Relaxed structures from a DFT study of the fcc Cu(111) / Os2Al3-type Os2Al3(110) junction

They can include metastable forms and reference structures, such as a clean host or a free molecule. Learned potentials proposed many of the starting structures, and made any amorphous part.

The stack (30 Al, 60 Cu and 20 Os atoms), relaxed in r2SCAN under constraints:
110
Lattice="7.502 0 0 2.5645 8.5749 0 0 0 33" pbc="T T F"
Cu 2.467 1.367 6.5
Cu 4.967 1.367 6.5
Cu 7.468 1.367 6.5
Cu 1.232 3.511 6.5
Cu 3.733 3.511 6.5
Cu 6.234 3.511 6.5
Cu 2.499 5.655 6.5
Cu 4.999 5.655 6.5
Cu 7.5 5.655 6.5
Cu 3.765 7.798 6.5
Cu 6.266 7.798 6.5
Cu 8.766 7.798 6.5
Cu 1.22 0.665 8.588
Cu 3.721 0.665 8.588
Cu 6.221 0.665 8.588
Cu 2.486 2.809 8.588
Cu 4.987 2.809 8.588
Cu 7.488 2.809 8.588
Cu 3.753 4.953 8.588
Cu 6.253 4.953 8.588
Cu 8.754 4.953 8.588
Cu 2.518 7.096 8.588
Cu 5.019 7.096 8.588
Cu 7.52 7.096 8.588
Cu 5.057 8.536 10.647
Cu 1.243 2.114 10.659
Cu 3.764 2.108 10.657
Cu 6.253 2.109 10.671
Cu 2.51 4.244 10.687
Cu 5.017 4.243 10.69
Cu 7.513 4.25 10.685
Cu 3.783 6.376 10.656
Cu 6.289 6.389 10.668
Cu 8.787 6.391 10.675
Cu 2.558 8.533 10.658
Cu 7.56 8.54 10.678
Cu 2.507 1.424 12.684
Cu 7.506 1.404 12.739
Cu 3.841 7.796 12.704
Cu 6.33 7.837 12.735
Cu 5.036 1.414 12.782
Cu 3.766 3.525 12.794
Cu 6.272 3.538 12.801
Cu 1.26 3.554 12.802
Cu 2.556 5.68 12.771
Cu 5.064 5.682 12.763
Cu 7.561 5.7 12.785
Cu 8.855 7.837 12.768
Cu 1.27 0.603 14.676
Cu 3.688 0.782 14.726
Cu 3.857 4.961 14.834
Cu 7.627 7.227 14.837
Cu 6.273 0.693 14.939
Cu 2.419 2.847 14.949
Cu 7.491 2.771 14.896
Cu 6.373 4.956 14.857
Cu 8.822 5.048 14.902
Cu 2.684 7.081 14.891
Cu 5.204 7.105 14.894
Cu 4.975 2.833 14.973
Os 4.254 0.178 17.043
Os 1.18 1.235 17.043
Al 8.288 3.746 17.013
Al 7.195 6.212 17.006
Al 6.108 2.057 17.072
Os 5.209 4.58 17.086
Os 2.701 5.435 17.094
Al 9.357 7.943 17.06
Al 3.366 2.676 17.225
Al 4.606 7.314 17.254
Al 2.705 0.714 19.228
Os 1.869 3.343 19.245
Al 6.661 4.167 19.205
Al 8.792 5.839 19.215
Os 6.104 6.662 19.244
Al 7.52 1.567 19.26
Os 4.846 2.379 19.252
Os 3.116 7.627 19.256
Al 7.958 8.441 19.265
Al 3.979 5.007 19.374
Os 4.154 0.248 21.423
Os 1.244 1.182 21.422
Al 6.016 2.015 21.441
Al 3.342 2.863 21.422
Al 8.157 3.694 21.423
Os 5.462 4.528 21.429
Os 2.499 5.477 21.431
Al 7.306 6.309 21.428
Al 4.62 7.141 21.42
Al 9.448 7.99 21.445
Al 2.697 0.715 23.592
Al 7.524 1.553 23.592
Os 4.798 2.392 23.592
Os 1.878 3.326 23.592
Al 6.655 4.164 23.592
Al 3.979 5.003 23.592
Al 8.806 5.841 23.592
Os 6.081 6.679 23.592
Os 3.161 7.613 23.592
Al 7.937 8.452 23.592
Os 4.157 0.248 25.767
Os 1.237 1.182 25.767
Al 6.014 2.021 25.767
Al 3.338 2.859 25.767
Al 8.165 3.697 25.767
Os 5.44 4.536 25.767
Os 2.519 5.47 25.767
Al 7.296 6.308 25.767
Al 4.621 7.146 25.767
Al 9.447 7.985 25.767

The stack (30 Al, 60 Cu and 20 Os atoms), relaxed in r2SCAN under constraints:
110
Lattice="7.502 0 0 2.5645 8.5749 0 0 0 33" pbc="T T F"
Cu 2.467 1.367 6.5
Cu 4.967 1.367 6.5
Cu 7.468 1.367 6.5
Cu 1.232 3.511 6.5
Cu 3.733 3.511 6.5
Cu 6.234 3.511 6.5
Cu 2.499 5.655 6.5
Cu 4.999 5.655 6.5
Cu 7.5 5.655 6.5
Cu 3.765 7.798 6.5
Cu 6.266 7.798 6.5
Cu 8.766 7.798 6.5
Cu 1.22 0.665 8.588
Cu 3.721 0.665 8.588
Cu 6.221 0.665 8.588
Cu 2.486 2.809 8.588
Cu 4.987 2.809 8.588
Cu 7.488 2.809 8.588
Cu 3.753 4.953 8.588
Cu 6.253 4.953 8.588
Cu 8.754 4.953 8.588
Cu 2.518 7.096 8.588
Cu 5.019 7.096 8.588
Cu 7.52 7.096 8.588
Cu 1.245 2.112 10.665
Cu 3.733 2.114 10.653
Cu 6.254 2.112 10.651
Cu 4.999 4.249 10.684
Cu 7.506 4.247 10.689
Cu 2.501 4.255 10.68
Cu 3.771 6.394 10.68
Cu 6.271 6.378 10.66
Cu 8.776 6.391 10.674
Cu 5.046 8.532 10.662
Cu 7.546 8.535 10.65
Cu 10.048 8.541 10.68
Cu 2.491 1.4 12.736
Cu 4.992 1.428 12.673
Cu 6.319 7.796 12.715
Cu 8.809 7.838 12.745
Cu 7.524 1.424 12.764
Cu 1.249 3.546 12.789
Cu 6.241 3.536 12.786
Cu 3.737 3.557 12.783
Cu 2.523 5.702 12.793
Cu 5.024 5.691 12.775
Cu 7.536 5.688 12.778
Cu 3.824 7.839 12.783
Cu 3.779 0.613 14.68
Cu 6.198 0.797 14.702
Cu 6.282 4.985 14.836
Cu 1.251 0.694 14.942
Cu 2.443 2.758 14.864
Cu 4.874 2.854 14.931
Cu 7.425 2.857 14.94
Cu 8.804 4.939 14.881
Cu 3.754 5.039 14.882
Cu 5.148 7.105 14.93
Cu 7.683 7.116 14.922
Cu 2.598 7.216 14.87
Os 6.541 0.145 17.045
Os 3.458 1.21 17.039
Al 3.089 3.736 17.007
Al 1.98 6.198 17.007
Al 0.912 2.027 17.069
Os 7.532 4.539 17.088
Os 5.033 5.391 17.095
Al 4.15 7.905 17.064
Al 5.667 2.639 17.239
Al 6.897 7.289 17.237
Al 5 0.677 19.226
Os 4.167 3.305 19.245
Al 1.467 4.129 19.208
Al 3.597 5.8 19.21
Os 8.4 6.625 19.244
Al 2.314 1.528 19.263
Os 7.149 2.34 19.254
Os 5.417 7.589 19.253
Al 2.752 8.401 19.263
Al 6.284 4.964 19.377
Os 6.457 0.211 21.422
Os 3.547 1.144 21.422
Al 0.817 1.977 21.443
Al 5.645 2.826 21.421
Al 2.958 3.657 21.425
Os 7.766 4.49 21.43
Os 4.802 5.439 21.431
Al 2.107 6.273 21.425
Al 6.922 7.104 21.421
Al 4.249 7.953 21.443
Al 5.002 0.678 23.592
Al 2.327 1.516 23.592
Os 7.103 2.354 23.592
Os 4.183 3.288 23.592
Al 1.457 4.127 23.592
Al 6.284 4.965 23.592
Al 3.609 5.803 23.592
Os 8.385 6.642 23.592
Os 5.465 7.576 23.592
Al 2.74 8.414 23.592
Os 6.462 0.211 25.768
Os 3.542 1.145 25.768
Al 0.816 1.983 25.768
Al 5.643 2.821 25.768
Al 2.968 3.66 25.768
Os 7.744 4.498 25.768
Os 4.824 5.432 25.768
Al 2.098 6.271 25.768
Al 6.925 7.109 25.768
Al 4.25 7.947 25.768

The stack (30 Al, 60 Cu and 20 Os atoms), relaxed in r2SCAN under constraints:
110
Lattice="7.502 0 0 2.5645 8.5749 0 0 0 33" pbc="T T F"
Cu 2.467 1.367 6.5
Cu 4.967 1.367 6.5
Cu 7.468 1.367 6.5
Cu 1.232 3.511 6.5
Cu 3.733 3.511 6.5
Cu 6.234 3.511 6.5
Cu 2.499 5.655 6.5
Cu 4.999 5.655 6.5
Cu 7.5 5.655 6.5
Cu 3.765 7.798 6.5
Cu 6.266 7.798 6.5
Cu 8.766 7.798 6.5
Cu 1.22 0.665 8.588
Cu 3.721 0.665 8.588
Cu 6.221 0.665 8.588
Cu 2.486 2.809 8.588
Cu 4.987 2.809 8.588
Cu 7.488 2.809 8.588
Cu 3.753 4.953 8.588
Cu 6.253 4.953 8.588
Cu 8.754 4.953 8.588
Cu 2.518 7.096 8.588
Cu 5.019 7.096 8.588
Cu 7.52 7.096 8.588
Cu 5.02 4.251 10.644
Cu 1.248 2.108 10.671
Cu 3.748 2.094 10.655
Cu 6.252 2.105 10.666
Cu 2.523 4.251 10.658
Cu 7.523 4.256 10.674
Cu 3.771 6.405 10.656
Cu 6.292 6.4 10.653
Cu 8.784 6.401 10.67
Cu 5.038 8.536 10.682
Cu 7.545 8.534 10.688
Cu 10.041 8.542 10.682
Cu 3.802 3.518 12.708
Cu 6.288 3.554 12.727
Cu 2.533 5.698 12.744
Cu 5.027 5.719 12.675
Cu 2.515 1.405 12.761
Cu 5.024 1.402 12.763
Cu 7.518 1.421 12.78
Cu 1.312 3.56 12.761
Cu 7.563 5.713 12.766
Cu 6.287 7.821 12.788
Cu 8.795 7.835 12.801
Cu 3.784 7.851 12.792
Cu 3.798 4.896 14.692
Cu 6.213 5.077 14.692
Cu 3.797 0.693 14.825
Cu 7.591 2.959 14.831
Cu 6.331 0.676 14.864
Cu 1.277 0.775 14.882
Cu 2.632 2.818 14.886
Cu 5.166 2.818 14.901
Cu 8.788 5.013 14.929
Cu 2.512 7.075 14.888
Cu 4.935 7.14 14.933
Cu 7.479 7.142 14.969
Al 7.095 1.996 17
Al 1.771 3.717 17.049
Os 6.736 4.539 17.028
Os 3.653 5.6 17.042
Al 3.262 8.109 17
Os 5.123 0.361 17.082
Os 2.625 1.214 17.084
Al 8.594 6.409 17.067
Al 4.517 3.112 17.238
Al 5.844 7.037 17.222
Al 1.207 1.625 19.205
Os 6.017 2.449 19.237
Os 3.032 3.411 19.247
Al 5.184 5.076 19.22
Os 7.327 6.738 19.246
Os 4.348 7.705 19.237
Al 9.142 8.528 19.198
Al 7.873 4.226 19.254
Al 2.496 5.927 19.259
Al 3.894 0.792 19.37
Os 5.377 0.314 21.423
Os 2.414 1.263 21.426
Al 7.221 2.096 21.421
Al 4.535 2.927 21.415
Al 1.861 3.776 21.438
Os 6.634 4.608 21.415
Os 3.724 5.542 21.418
Al 8.494 6.375 21.437
Al 5.821 7.224 21.416
Al 3.134 8.056 21.417
Al 3.896 0.789 23.587
Al 1.221 1.627 23.587
Os 5.997 2.465 23.587
Os 3.077 3.399 23.587
Al 7.853 4.238 23.587
Al 5.178 5.076 23.587
Al 2.503 5.914 23.587
Os 7.279 6.753 23.587
Os 4.359 7.687 23.587
Al 9.135 8.525 23.587
Os 5.356 0.322 25.763
Os 2.436 1.256 25.763
Al 7.212 2.094 25.763
Al 4.537 2.932 25.763
Al 1.862 3.771 25.763
Os 6.638 4.609 25.763
Os 3.718 5.543 25.763
Al 8.494 6.382 25.763
Al 5.819 7.22 25.763
Al 3.144 8.058 25.763

The stack (30 Al, 59 Cu and 20 Os atoms), relaxed in r2SCAN under constraints:
109
Lattice="7.502 0 0 2.5645 8.5749 0 0 0 33" pbc="T T F"
Cu 2.467 1.367 6.5
Cu 4.967 1.367 6.5
Cu 7.468 1.367 6.5
Cu 1.232 3.511 6.5
Cu 3.733 3.511 6.5
Cu 6.234 3.511 6.5
Cu 2.499 5.655 6.5
Cu 4.999 5.655 6.5
Cu 7.5 5.655 6.5
Cu 3.765 7.798 6.5
Cu 6.266 7.798 6.5
Cu 8.766 7.798 6.5
Cu 1.22 0.665 8.588
Cu 3.721 0.665 8.588
Cu 6.221 0.665 8.588
Cu 2.486 2.809 8.588
Cu 4.987 2.809 8.588
Cu 7.488 2.809 8.588
Cu 3.753 4.953 8.588
Cu 6.253 4.953 8.588
Cu 8.754 4.953 8.588
Cu 2.518 7.096 8.588
Cu 5.019 7.096 8.588
Cu 7.52 7.096 8.588
Cu 1.263 2.112 10.649
Cu 3.755 2.106 10.65
Cu 6.249 2.113 10.661
Cu 2.511 4.255 10.665
Cu 5.021 4.255 10.666
Cu 7.521 4.252 10.691
Cu 3.776 6.397 10.67
Cu 6.28 6.394 10.675
Cu 8.769 6.395 10.674
Cu 5.042 8.532 10.671
Cu 7.544 8.534 10.667
Cu 10.047 8.539 10.671
Cu 2.542 1.395 12.741
Cu 5.017 1.418 12.729
Cu 7.548 1.444 12.711
Cu 3.791 3.54 12.713
Cu 6.269 3.542 12.788
Cu 1.292 3.552 12.781
Cu 2.514 5.706 12.756
Cu 5.018 5.69 12.763
Cu 7.525 5.693 12.806
Cu 3.8 7.847 12.766
Cu 6.303 7.821 12.777
Cu 8.802 7.845 12.761
Cu 6.357 0.846 14.718
Cu 3.912 0.666 14.841
Cu 2.631 2.755 14.782
Cu 3.69 4.879 14.777
Cu 6.154 4.985 14.839
Cu 1.315 0.753 14.853
Cu 7.52 2.935 14.903
Cu 8.755 4.989 14.892
Cu 5 7.117 14.879
Cu 7.624 7.127 14.912
Cu 2.559 7.164 14.876
Al 5.197 2.906 16.708
Os 5.609 0.365 16.995
Al 2.987 1.294 17.001
Os 2.243 3.819 17.01
Al 4.266 5.489 17
Al 6.331 7.182 17.035
Al 7.762 1.895 17.147
Os 7.156 4.587 17.06
Al 9.088 6.454 17.144
Os 3.719 8.006 17.054
Os 6.275 2.526 19.145
Al 3.645 3.341 19.107
Al 4.45 0.739 19.192
Os 1.776 1.583 19.195
Al 5.762 5.021 19.177
Os 3.06 5.841 19.185
Os 7.587 6.797 19.206
Al 4.896 7.626 19.225
Al 9.7 8.476 19.185
Al 8.44 4.174 19.304
Al 7.78 2.056 21.346
Os 5.693 0.369 21.361
Al 2.961 1.202 21.378
Al 5.103 2.88 21.353
Os 2.416 3.711 21.364
Os 6.958 4.654 21.377
Al 4.255 5.493 21.369
Al 9.076 6.322 21.361
Al 6.404 7.173 21.382
Os 3.661 8.011 21.37
Al 4.474 0.737 23.532
Os 1.749 1.575 23.532
Os 6.331 2.509 23.532
Al 3.605 3.348 23.532
Al 8.432 4.186 23.532
Al 5.757 5.024 23.532
Os 3.031 5.863 23.532
Os 7.613 6.797 23.532
Al 4.887 7.635 23.532
Al 9.714 8.473 23.532
Os 5.69 0.366 25.707
Al 2.964 1.204 25.707
Al 7.791 2.042 25.707
Al 5.116 2.88 25.707
Os 2.39 3.719 25.707
Os 6.972 4.653 25.707
Al 4.246 5.491 25.707
Al 9.073 6.33 25.707
Al 6.398 7.168 25.707
Os 3.672 8.006 25.707

The stack (30 Al, 58 Cu and 20 Os atoms), relaxed in r2SCAN under constraints:
108
Lattice="7.502 0 0 2.5645 8.5749 0 0 0 33" pbc="T T F"
Cu 2.467 1.367 6.5
Cu 4.967 1.367 6.5
Cu 7.468 1.367 6.5
Cu 1.232 3.511 6.5
Cu 3.733 3.511 6.5
Cu 6.234 3.511 6.5
Cu 2.499 5.655 6.5
Cu 4.999 5.655 6.5
Cu 7.5 5.655 6.5
Cu 3.765 7.798 6.5
Cu 6.266 7.798 6.5
Cu 8.766 7.798 6.5
Cu 1.22 0.665 8.588
Cu 3.721 0.665 8.588
Cu 6.221 0.665 8.588
Cu 2.486 2.809 8.588
Cu 4.987 2.809 8.588
Cu 7.488 2.809 8.588
Cu 3.753 4.953 8.588
Cu 6.253 4.953 8.588
Cu 8.754 4.953 8.588
Cu 2.518 7.096 8.588
Cu 5.019 7.096 8.588
Cu 7.52 7.096 8.588
Cu 3.733 2.119 10.639
Cu 5.058 8.517 10.646
Cu 7.569 8.554 10.641
Cu 1.241 2.097 10.655
Cu 6.259 2.12 10.667
Cu 4.995 4.246 10.705
Cu 2.489 4.259 10.674
Cu 7.499 4.251 10.679
Cu 3.782 6.382 10.68
Cu 6.283 6.378 10.67
Cu 8.771 6.404 10.674
Cu 2.568 8.539 10.68
Cu 2.506 1.327 12.692
Cu 4.961 1.493 12.689
Cu 1.213 3.472 12.744
Cu 6.43 7.832 12.693
Cu 7.496 1.391 12.784
Cu 3.65 3.572 12.78
Cu 6.232 3.561 12.827
Cu 2.513 5.717 12.766
Cu 5.075 5.689 12.823
Cu 7.588 5.678 12.784
Cu 3.883 7.781 12.791
Cu 8.857 7.901 12.765
Cu 5.401 0.668 14.844
Cu 0.429 0.061 14.875
Cu 7.341 2.655 14.909
Cu 4.675 3.253 14.882
Cu 1.813 4.406 14.863
Cu 6.46 5.15 14.877
Cu 3.728 6.063 14.885
Cu 8.585 6.766 14.867
Cu 5.531 7.866 14.857
Cu 2.37 1.963 14.96
Al 3.978 1.802 16.891
Al 6.072 3.543 16.946
Os 3.381 4.354 16.928
Al 5.246 6.165 16.906
Al 7.376 7.804 16.87
Os 1.983 0.138 16.993
Os 6.748 0.998 16.98
Os 7.984 5.284 16.961
Al 1.276 2.745 17.106
Al 2.546 6.938 17.061
Al 5.434 1.357 19.121
Os 2.764 2.181 19.133
Os 7.274 3.141 19.148
Al 4.585 3.963 19.126
Al 1.912 4.798 19.143
Al 6.717 5.644 19.121
Os 4.035 6.476 19.129
Os 8.551 7.424 19.122
Al 5.874 8.248 19.109
Al 0.612 0.515 19.201
Os 2.092 0.053 21.309
Os 6.656 0.995 21.312
Al 3.945 1.831 21.313
Al 1.268 2.669 21.298
Al 6.088 3.514 21.318
Os 3.367 4.347 21.306
Os 7.947 5.282 21.305
Al 5.223 6.119 21.311
Al 2.545 6.962 21.295
Al 7.369 7.796 21.307
Al 0.623 0.526 23.472
Al 5.45 1.364 23.472
Os 2.724 2.203 23.472
Os 7.306 3.137 23.472
Al 4.58 3.975 23.472
Al 1.905 4.813 23.472
Al 6.732 5.652 23.472
Os 4.006 6.49 23.472
Os 8.588 7.424 23.472
Al 5.863 8.263 23.472
Os 2.083 0.059 25.648
Os 6.665 0.993 25.648
Al 3.939 1.831 25.648
Al 1.264 2.67 25.648
Al 6.091 3.508 25.648
Os 3.365 4.346 25.648
Os 7.947 5.28 25.648
Al 5.222 6.119 25.648
Al 2.546 6.957 25.648
Al 7.373 7.795 25.648

The stack (30 Al, 59 Cu and 20 Os atoms), relaxed in r2SCAN under constraints:
109
Lattice="7.502 0 0 2.5645 8.5749 0 0 0 33" pbc="T T F"
Cu 2.467 1.367 6.5
Cu 4.967 1.367 6.5
Cu 7.468 1.367 6.5
Cu 1.232 3.511 6.5
Cu 3.733 3.511 6.5
Cu 6.234 3.511 6.5
Cu 2.499 5.655 6.5
Cu 4.999 5.655 6.5
Cu 7.5 5.655 6.5
Cu 3.765 7.798 6.5
Cu 6.266 7.798 6.5
Cu 8.766 7.798 6.5
Cu 1.22 0.665 8.588
Cu 3.721 0.665 8.588
Cu 6.221 0.665 8.588
Cu 2.486 2.809 8.588
Cu 4.987 2.809 8.588
Cu 7.488 2.809 8.588
Cu 3.753 4.953 8.588
Cu 6.253 4.953 8.588
Cu 8.754 4.953 8.588
Cu 2.518 7.096 8.588
Cu 5.019 7.096 8.588
Cu 7.52 7.096 8.588
Cu 1.25 2.129 10.636
Cu 3.765 2.1 10.649
Cu 6.24 2.103 10.635
Cu 2.503 4.252 10.682
Cu 5.001 4.262 10.672
Cu 7.502 4.259 10.67
Cu 3.778 6.394 10.699
Cu 6.271 6.4 10.686
Cu 8.783 6.387 10.679
Cu 2.566 8.529 10.654
Cu 5.05 8.543 10.682
Cu 7.557 8.521 10.674
Cu 7.53 1.431 12.653
Cu 2.495 1.472 12.697
Cu 3.759 3.487 12.736
Cu 6.223 3.503 12.708
Cu 5.052 1.342 12.773
Cu 1.203 3.597 12.815
Cu 2.575 5.662 12.789
Cu 5.041 5.688 12.825
Cu 7.525 5.738 12.778
Cu 8.911 7.803 12.77
Cu 3.879 7.859 12.828
Cu 6.336 7.868 12.782
Cu 7.58 0.337 14.761
Cu 6.408 4.703 14.75
Cu 7.763 8.311 14.831
Cu 2.674 0.531 14.863
Cu 7.151 2.564 14.87
Cu 3.929 4.558 14.865
Cu 8.776 5.215 14.855
Cu 4.607 2.24 14.976
Cu 2.119 2.857 14.967
Cu 3.235 6.74 14.963
Cu 5.72 6.855 14.975
Al 7.238 6.04 16.899
Al 9.374 7.655 16.921
Os 1.192 0.913 16.957
Al 6.012 1.662 16.958
Al 8.103 3.471 16.966
Os 5.368 4.222 16.98
Os 2.555 5.147 17.032
Os 6.598 8.543 17.029
Al 3.3 2.548 17.17
Al 4.558 6.863 17.185
Al 2.635 0.426 19.211
Al 7.465 1.263 19.165
Os 4.792 2.076 19.185
Os 1.794 3.043 19.186
Al 6.617 3.859 19.167
Al 3.942 4.695 19.22
Al 8.735 5.547 19.156
Os 6.071 6.367 19.177
Os 3.068 7.331 19.178
Al 7.906 8.15 19.164
Al 3.291 2.561 21.344
Al 4.572 6.848 21.342
Os 1.184 0.885 21.353
Al 5.97 1.72 21.364
Al 8.113 3.402 21.363
Os 5.396 4.236 21.355
Os 2.464 5.177 21.352
Al 7.252 6.009 21.361
Al 9.393 7.689 21.364
Os 6.677 8.521 21.354
Al 2.648 0.418 23.519
Al 7.475 1.256 23.519
Os 4.75 2.095 23.519
Os 1.829 3.029 23.519
Al 6.606 3.867 23.519
Al 3.931 4.705 23.519
Al 8.757 5.544 23.519
Os 6.032 6.382 23.519
Os 3.112 7.316 23.519
Al 7.888 8.155 23.519
Os 1.188 0.885 25.694
Al 5.965 1.723 25.694
Al 3.289 2.562 25.694
Al 8.116 3.4 25.694
Os 5.391 4.238 25.694
Os 2.471 5.172 25.694
Al 7.247 6.011 25.694
Al 4.572 6.849 25.694
Al 9.399 7.687 25.694
Os 6.673 8.526 25.694

One of the parted halves (60 Cu atoms), relaxed in r2SCAN with the first 24 atoms held:
60
Lattice="7.502 0 0 2.5645 8.5749 0 0 0 33" pbc="T T F"
Cu 2.467 1.367 6.5
Cu 4.967 1.367 6.5
Cu 7.468 1.367 6.5
Cu 1.232 3.511 6.5
Cu 3.733 3.511 6.5
Cu 6.234 3.511 6.5
Cu 2.499 5.655 6.5
Cu 4.999 5.655 6.5
Cu 7.5 5.655 6.5
Cu 3.765 7.798 6.5
Cu 6.266 7.798 6.5
Cu 8.766 7.798 6.5
Cu 1.22 0.665 8.588
Cu 3.721 0.665 8.588
Cu 6.221 0.665 8.588
Cu 2.486 2.809 8.588
Cu 4.987 2.809 8.588
Cu 7.488 2.809 8.588
Cu 3.753 4.953 8.588
Cu 6.253 4.953 8.588
Cu 8.754 4.953 8.588
Cu 2.518 7.096 8.588
Cu 5.019 7.096 8.588
Cu 7.52 7.096 8.588
Cu 1.243 2.109 10.671
Cu 3.744 2.109 10.671
Cu 6.244 2.109 10.671
Cu 2.51 4.253 10.671
Cu 5.01 4.253 10.671
Cu 7.511 4.253 10.671
Cu 3.776 6.396 10.67
Cu 6.276 6.397 10.671
Cu 8.777 6.397 10.671
Cu 5.042 8.54 10.67
Cu 7.542 8.54 10.671
Cu 10.043 8.541 10.671
Cu 2.503 1.41 12.754
Cu 5.004 1.41 12.755
Cu 7.505 1.41 12.753
Cu 1.27 3.554 12.754
Cu 3.77 3.553 12.755
Cu 6.271 3.554 12.754
Cu 2.536 5.698 12.754
Cu 5.036 5.697 12.754
Cu 7.537 5.698 12.753
Cu 3.801 7.841 12.754
Cu 6.301 7.841 12.754
Cu 8.803 7.842 12.753
Cu 1.253 0.705 14.827
Cu 3.752 0.704 14.828
Cu 6.253 0.705 14.824
Cu 2.519 2.849 14.828
Cu 5.019 2.849 14.827
Cu 7.519 2.849 14.826
Cu 3.783 4.992 14.828
Cu 6.285 4.992 14.824
Cu 8.786 4.992 14.826
Cu 2.551 7.136 14.826
Cu 5.05 7.136 14.826
Cu 7.551 7.136 14.824

One of the parted halves (30 Al and 20 Os atoms), relaxed in r2SCAN with the first 20 atoms held:
50
Lattice="7.502 0 0 2.5645 8.5749 0 0 0 33" pbc="T T F"
Al 3.896 0.789 23.587
Al 1.221 1.627 23.587
Os 5.997 2.465 23.587
Os 3.077 3.399 23.587
Al 7.853 4.238 23.587
Al 5.178 5.076 23.587
Al 2.503 5.914 23.587
Os 7.279 6.753 23.587
Os 4.359 7.687 23.587
Al 9.135 8.525 23.587
Os 5.356 0.322 25.763
Os 2.436 1.256 25.763
Al 7.212 2.094 25.763
Al 4.537 2.932 25.763
Al 1.862 3.771 25.763
Os 6.638 4.609 25.763
Os 3.718 5.543 25.763
Al 8.494 6.382 25.763
Al 5.819 7.22 25.763
Al 3.144 8.058 25.763
Al 7.242 2.084 16.959
Al 1.834 3.775 16.958
Al 8.521 6.37 16.958
Al 3.113 8.061 16.959
Os 5.272 0.353 17.145
Os 2.518 1.217 17.145
Al 4.535 2.923 17.145
Os 6.545 4.644 17.147
Os 3.81 5.501 17.148
Al 5.819 7.222 17.145
Al 1.205 1.63 19.224
Al 7.868 4.231 19.223
Al 2.488 5.917 19.223
Al 9.151 8.518 19.224
Al 3.895 0.786 19.296
Os 6.037 2.451 19.254
Os 3.037 3.409 19.254
Al 5.178 5.074 19.301
Os 7.319 6.738 19.254
Os 4.319 7.696 19.254
Os 5.364 0.318 21.423
Os 2.427 1.257 21.423
Al 7.217 2.091 21.424
Al 4.537 2.931 21.403
Al 1.856 3.771 21.423
Os 6.647 4.605 21.424
Os 3.709 5.545 21.424
Al 8.499 6.378 21.423
Al 5.819 7.218 21.403
Al 3.138 8.059 21.424
